Relaxed point defects in MgZnO2 (P3m1)

Each is one defect in a periodic cell, named by the atoms that it adds and removes. Nearby atoms may have rearranged, and its site needn't be the most stable one. Unless it was free, the lattice is the bulk crystal's, which may come from another functional.

One interstitial Au atom (AuMg18O36Zn18, charge +3), loosely relaxed in r2SCAN:
73
Lattice="9.7839 0 0 4.892 8.4731 0 0 0 10.2552" pbc="T T T"
Mg 6.583 0.012 0.058
Mg 3.303 5.626 0.126
Mg 9.807 5.594 0.056
O 9.738 1.908 0.249
O 3.302 1.83 0.365
O 6.584 7.532 0.383
O 4.95 4.681 0.536
O 9.881 7.478 0.538
O 6.502 1.88 0.596
O 11.449 4.632 0.584
O 8.147 4.735 0.593
O 13.131 7.543 0.588
Zn 9.571 1.999 2.195
Zn 3.457 1.762 2.305
Zn 6.717 7.424 2.318
Zn 4.938 4.681 2.5
Zn 9.989 7.409 2.494
Zn 6.498 1.866 2.563
Zn 11.473 4.627 2.56
Zn 8.155 4.739 2.562
Zn 13.138 7.516 2.56
O 0.199 0.135 2.908
O 1.624 2.589 2.876
O 8.355 8.356 3.049
O 4.858 2.809 3.117
O 8.141 2.835 3.138
O 3.293 5.63 3.115
O 9.864 5.553 3.149
O 6.519 5.687 3.124
O 11.534 8.453 3.148
Au 1.48 1.04 4.199
Mg 4.785 2.853 5.069
Mg 8.031 2.899 5.119
Mg 9.812 5.602 5.113
Mg 6.442 5.726 5.074
Mg 13.022 5.658 5.092
Mg 8.397 8.33 5.081
Mg 11.461 8.472 5.11
O 3.019 1.799 5.494
O 6.48 7.785 5.518
O 6.404 1.884 5.624
O 8.093 4.815 5.627
O 4.856 4.726 5.651
O 9.912 7.456 5.721
O 11.434 4.774 5.784
O 12.988 7.479 5.778
Mg 9.605 0.087 6.031
O 9.55 2.017 5.974
Mg 11.253 2.926 6.052
Zn 6.476 1.873 7.588
Zn 4.875 4.725 7.622
Zn 8.136 4.753 7.591
Zn 9.88 7.475 7.686
Zn 3.305 1.82 7.818
Zn 11.435 4.898 7.78
Zn 12.889 7.42 7.772
Zn 6.596 7.533 7.76
Zn 9.577 1.996 8.008
O 11.418 2.841 8.099
O 14.656 8.462 8.092
O 4.856 2.84 8.188
O 6.497 5.687 8.185
O 8.219 8.431 8.189
O 6.521 0.047 8.336
O 7.952 2.942 8.311
O 9.744 5.627 8.335
O 3.306 5.625 8.41
Mg 4.924 8.436 10.144
Mg 1.676 2.814 10.159
Mg 4.937 2.831 10.181
Mg 8.031 2.898 10.249
Mg 6.541 5.62 10.177
Mg 8.277 8.395 10.185

One interstitial Au atom (AuMg18O36Zn18, charge +1), loosely relaxed in r2SCAN:
73
Lattice="9.7839 0 0 4.892 8.4731 0 0 0 10.2552" pbc="T T T"
Mg 3.293 5.583 -0.001
Mg 9.806 5.623 0.034
Mg 8.168 8.43 0.015
Mg 11.444 8.433 0.021
Mg 4.911 2.776 0.073
O 3.237 1.856 0.537
O 6.59 1.86 0.536
O 8.177 4.636 0.524
O 11.435 4.637 0.523
O 4.915 4.662 0.548
O 6.515 7.475 0.473
O 13.097 7.475 0.48
O 9.807 7.503 0.564
Au 9.799 1.092 1.764
Zn 3.215 1.881 2.525
Zn 6.609 1.881 2.525
Zn 4.915 4.659 2.517
Zn 8.124 4.721 2.499
Zn 11.487 4.723 2.496
Zn 6.559 7.491 2.498
Zn 9.808 7.513 2.532
Zn 13.055 7.483 2.506
O 4.912 2.769 3.07
O 3.31 5.64 3.103
O 6.519 5.647 3.099
O 9.807 5.592 3.11
O 8.168 8.459 3.089
O 11.45 8.457 3.088
O 1.843 2.985 3.441
O 4.917 8.327 3.359
O 7.967 2.992 3.454
Zn 9.795 2.632 3.592
Mg 4.916 2.8 5.043
Mg 3.3 5.656 5.072
Mg 6.533 5.657 5.067
Mg 9.808 5.666 5.102
Mg 8.191 8.467 5.066
Mg 11.423 8.466 5.065
Mg 0.023 0.009 5.339
Mg 1.812 2.897 5.485
Mg 8.018 2.901 5.509
O 9.808 2.001 5.588
O 4.918 4.68 5.642
O 6.59 7.523 5.627
O 9.808 7.534 5.649
O 13.025 7.522 5.629
O 3.376 1.824 5.723
O 6.453 1.821 5.726
O 8.169 4.817 5.726
O 11.448 4.811 5.724
Zn 4.916 4.667 7.628
Zn 6.647 7.46 7.568
Zn 9.81 7.516 7.623
Zn 12.969 7.462 7.57
Zn 3.393 1.806 7.684
Zn 6.437 1.805 7.685
Zn 9.809 1.901 7.701
Zn 8.175 4.817 7.683
Zn 11.447 4.807 7.682
O 4.917 8.422 7.904
O 1.714 2.843 8.044
O 8.118 2.848 8.03
O 3.325 5.643 8.289
O 6.509 5.643 8.289
O 9.813 5.661 8.324
O 8.187 8.429 8.298
O 11.431 8.431 8.304
O 4.916 2.829 8.355
Mg 4.912 8.243 9.842
Mg 8.11 2.825 10.042
O 9.802 1.837 10.145
Mg 1.712 2.822 10.051
Mg 6.535 5.582 10.254

One interstitial Au atom (AuMg18O36Zn18, charge +2, atomic moments summing to 0.9 μB), loosely relaxed in r2SCAN:
73
Lattice="9.7839 0 0 4.892 8.4731 0 0 0 10.2552" pbc="T T T"
Mg 6.534 5.627 0.024
Mg 11.419 8.446 0.018
Mg 1.662 2.816 0.115
O 9.712 1.816 0.322
O 3.364 1.813 0.361
O 11.43 4.793 0.356
O 6.561 1.864 0.578
O 4.914 4.692 0.6
O 8.16 4.68 0.576
O 6.524 7.509 0.572
O 9.799 7.513 0.608
O 13.076 7.534 0.579
Zn 9.28 1.571 2.148
Zn 3.416 1.79 2.35
O 1.806 2.906 2.253
Zn 11.435 4.859 2.349
Zn 6.442 1.844 2.543
Zn 8.161 4.678 2.547
Zn 6.512 7.517 2.542
Zn 12.988 7.452 2.545
Zn 4.898 4.687 2.57
Zn 9.76 7.498 2.573
O 3.25 0.016 3.137
O 8.107 2.767 3.15
O 6.539 5.635 3.13
O 9.818 5.6 3.141
O 11.406 8.447 3.133
O 14.622 8.431 3.146
O 4.869 2.796 3.171
O 3.248 5.611 3.171
Au 10.764 2.44 3.975
Mg 3.271 0.011 5.141
Mg 6.542 5.632 5.103
Mg 9.825 5.606 5.144
Mg 11.409 8.441 5.109
Mg 4.891 2.794 5.159
Mg 8.126 2.815 5.173
Mg 3.267 5.62 5.158
Mg 4.894 8.416 5.171
O 6.542 7.513 5.647
O 9.788 7.503 5.648
O 6.531 1.84 5.661
O 4.913 4.687 5.657
O 8.17 4.692 5.65
O 13.038 7.517 5.659
O 9.844 1.891 5.753
O 3.347 1.833 5.881
O 11.445 4.759 5.881
Mg 1.793 2.885 6.263
Zn 6.529 1.819 7.626
Zn 4.94 4.697 7.627
Zn 8.14 4.729 7.622
Zn 6.558 7.465 7.617
Zn 9.81 7.512 7.613
Zn 13.027 7.52 7.624
Zn 3.452 1.748 7.925
Zn 9.74 1.839 7.945
Zn 11.429 4.892 7.927
O 1.675 2.82 8.238
O 8.13 2.835 8.195
O 4.915 8.415 8.189
O 4.991 2.846 8.289
O 6.535 5.627 8.299
O 3.362 5.675 8.285
O 9.722 5.669 8.293
O 8.167 8.353 8.293
O 11.421 8.441 8.29
Mg 4.918 8.363 10.147
Mg 4.967 2.84 10.246
Mg 8.091 2.862 10.152
Mg 3.341 5.665 10.244
Mg 9.737 5.67 10.251
Mg 8.172 8.381 10.252
